Relaxed structures: Cu2InO4

One point defect at a time was put into Cu2InO4: Cu vacancy; In vacancy; Cu-on-In antisite. The perfect cell has 28 atoms. Its lattice was held, and the atoms relaxed.

Cu2InO4 (I41/a), spin-polarized, relaxed in r2SCAN:
{"group": "I4_1/a", "origin": 2, "cell": {"a": 5.495, "c": 9.531}, "sites": [["Cu", "8d", 0, 0, 0.5], ["In", "4a", 0, 0.25, 0.125], ["O", "16f", 0.1551, 0.0484, 0.3257]]}

A neutral Cu vacancy in Cu2InO4 (I41/a), 28-atom cell, spin-polarized, relaxed in r2SCAN:
27
Lattice="2.7473 -2.7473 4.7656 -2.7473 2.7473 4.7656 -5.4946 -5.4946 0" pbc="T T T"
In -2.793 -2.799 0.074
Cu -0.012 -1.224 1.179
O -1.557 -1.841 1.912
O -3.64 -3.576 1.995
O 0.853 -1.1 2.816
O -6.448 -4.427 3.011
Cu -4.04 -2.78 3.569
Cu -6.868 -2.747 3.574
Cu -1.374 -2.747 3.574
Cu 1.292 -2.715 3.58
O -1.794 -6.562 4.138
O -3.6 -4.395 4.332
O -1.975 -1.139 4.316
O -3.657 1.198 4.334
In -0.041 -0.001 4.732
O -1.19 -3.654 5.236
O -4.338 -1.935 5.221
O 0.893 -1.918 5.153
O -6.62 -3.478 5.262
Cu -2.736 -4.27 5.97
Cu -2.747 -1.374 5.957
O -4.37 -4.764 6.652
O -1.156 -0.813 6.693
In 0.046 -2.696 7.074
In -5.453 -2.746 7.182
O -1.838 -3.946 7.58
O -3.52 -1.609 7.598

A neutral Cu vacancy in Cu2InO4 (I41/a), 28-atom cell, spin-polarized, relaxed in PBEsol (doubtful):
27
Lattice="2.749 -2.749 4.7532 -2.749 2.749 4.7532 -5.4979 -5.4979 0" pbc="T T T"
In -2.793 -2.808 0.059
Cu -0.011 -1.248 1.192
O -1.569 -1.866 1.926
O -3.657 -3.579 1.963
O 0.854 -1.103 2.828
O -6.445 -4.436 3.016
Cu -4.053 -2.775 3.544
Cu -6.872 -2.749 3.565
Cu -1.374 -2.749 3.565
Cu 1.304 -2.723 3.586
O -1.802 -6.56 4.114
O -3.603 -4.395 4.302
O -1.963 -1.161 4.293
O -3.665 1.175 4.332
In -0.029 -0.004 4.733
O -1.18 -3.632 5.203
O -4.345 -1.942 5.204
O 0.909 -1.919 5.167
O -6.633 -3.482 5.258
Cu -2.738 -4.25 5.938
Cu -2.749 -1.374 5.942
O -4.363 -4.765 6.625
O -1.152 -0.807 6.679
In -5.468 -2.745 7.15
In 0.044 -2.69 7.071
O -1.833 -3.924 7.552
O -3.535 -1.588 7.59

A neutral In vacancy in Cu2InO4 (I41/a), 28-atom cell, spin-polarized, relaxed in r2SCAN:
{"group": "C2", "cell": {"a": 7.771, "b": 9.531, "c": 7.771, "beta": 90.0}, "sites": [["Cu", "4c", 0.1142, 0.1271, 0.3681], ["Cu", "4c", 0.1245, 0.374, 0.1191], ["Cu", "4c", 0.1274, 0.6215, 0.8744], ["Cu", "4c", 0.1342, 0.878, 0.6246], ["In", "2a", 0, 0.9994, 0], ["In", "4c", 0.2428, 0.7497, 0.2579], ["O", "4c", 0.0189, 0.2961, 0.3049], ["O", "4c", 0.036, 0.7969, 0.8198], ["O", "4c", 0.0773, 0.5525, 0.196], ["O", "4c", 0.0787, 0.0488, 0.729], ["O", "4c", 0.178, 0.1987, 0.0279], ["O", "4c", 0.1963, 0.9513, 0.4202], ["O", "4c", 0.1977, 0.7089, 0.5315], ["O", "4c", 0.2301, 0.4467, 0.9249]]}

A neutral In vacancy in Cu2InO4 (I41/a), 28-atom cell, spin-polarized, relaxed in PBEsol:
{"group": "C2", "cell": {"a": 7.775, "b": 9.506, "c": 7.775, "beta": 90.0}, "sites": [["Cu", "4c", 0.115, 0.1269, 0.3683], ["Cu", "4c", 0.1245, 0.3741, 0.1193], ["Cu", "4c", 0.127, 0.6219, 0.8751], ["Cu", "4c", 0.1335, 0.8776, 0.6246], ["In", "2a", 0, 0.9993, 0], ["In", "4c", 0.2433, 0.7497, 0.258], ["O", "4c", 0.0197, 0.2967, 0.3061], ["O", "4c", 0.0352, 0.7974, 0.8198], ["O", "4c", 0.0769, 0.5528, 0.1977], ["O", "4c", 0.0782, 0.0489, 0.7287], ["O", "4c", 0.1782, 0.1987, 0.0272], ["O", "4c", 0.196, 0.7077, 0.5316], ["O", "4c", 0.1984, 0.9508, 0.4207], ["O", "4c", 0.2295, 0.447, 0.9251]]}

A neutral Cu-on-In antisite in Cu2InO4 (I41/a), 28-atom cell, spin-polarized, relaxed in r2SCAN:
{"group": "C2", "cell": {"a": 7.771, "b": 9.531, "c": 7.771, "beta": 90.0}, "sites": [["Cu", "2b", 0, 0.4683, 0.5], ["Cu", "4c", 0.1221, 0.6214, 0.8705], ["Cu", "4c", 0.1266, 0.3725, 0.1234], ["Cu", "4c", 0.1303, 0.8824, 0.6219], ["Cu", "4c", 0.1322, 0.1294, 0.3766], ["In", "2a", 0, 0.998, 0], ["In", "4c", 0.2481, 0.7455, 0.2479], ["O", "4c", 0.0243, 0.8014, 0.8123], ["O", "4c", 0.0249, 0.2996, 0.3181], ["O", "4c", 0.064, 0.0504, 0.7218], ["O", "4c", 0.0788, 0.5444, 0.2241], ["O", "4c", 0.177, 0.1984, 0.0262], ["O", "4c", 0.1823, 0.7148, 0.5203], ["O", "4c", 0.2285, 0.445, 0.9295], ["O", "4c", 0.2464, 0.9617, 0.4388]]}

A neutral Cu-on-In antisite in Cu2InO4 (I41/a), 28-atom cell, spin-polarized, relaxed in PBEsol (doubtful):
{"group": "C2", "cell": {"a": 7.775, "b": 9.506, "c": 7.775, "beta": 90.0}, "sites": [["Cu", "2b", 0, 0.4636, 0.5], ["Cu", "4c", 0.124, 0.6239, 0.8718], ["Cu", "4c", 0.1251, 0.3749, 0.1228], ["Cu", "4c", 0.1297, 0.1271, 0.3765], ["Cu", "4c", 0.1299, 0.88, 0.623], ["In", "2a", 0, 0.9996, 0], ["In", "4c", 0.2481, 0.747, 0.2519], ["O", "4c", 0.0262, 0.7999, 0.8174], ["O", "4c", 0.0268, 0.3007, 0.3212], ["O", "4c", 0.0659, 0.0503, 0.7248], ["O", "4c", 0.0714, 0.5479, 0.224], ["O", "4c", 0.1794, 0.1993, 0.0246], ["O", "4c", 0.1815, 0.71, 0.5225], ["O", "4c", 0.2269, 0.4491, 0.9262], ["O", "4c", 0.243, 0.9585, 0.4374]]}
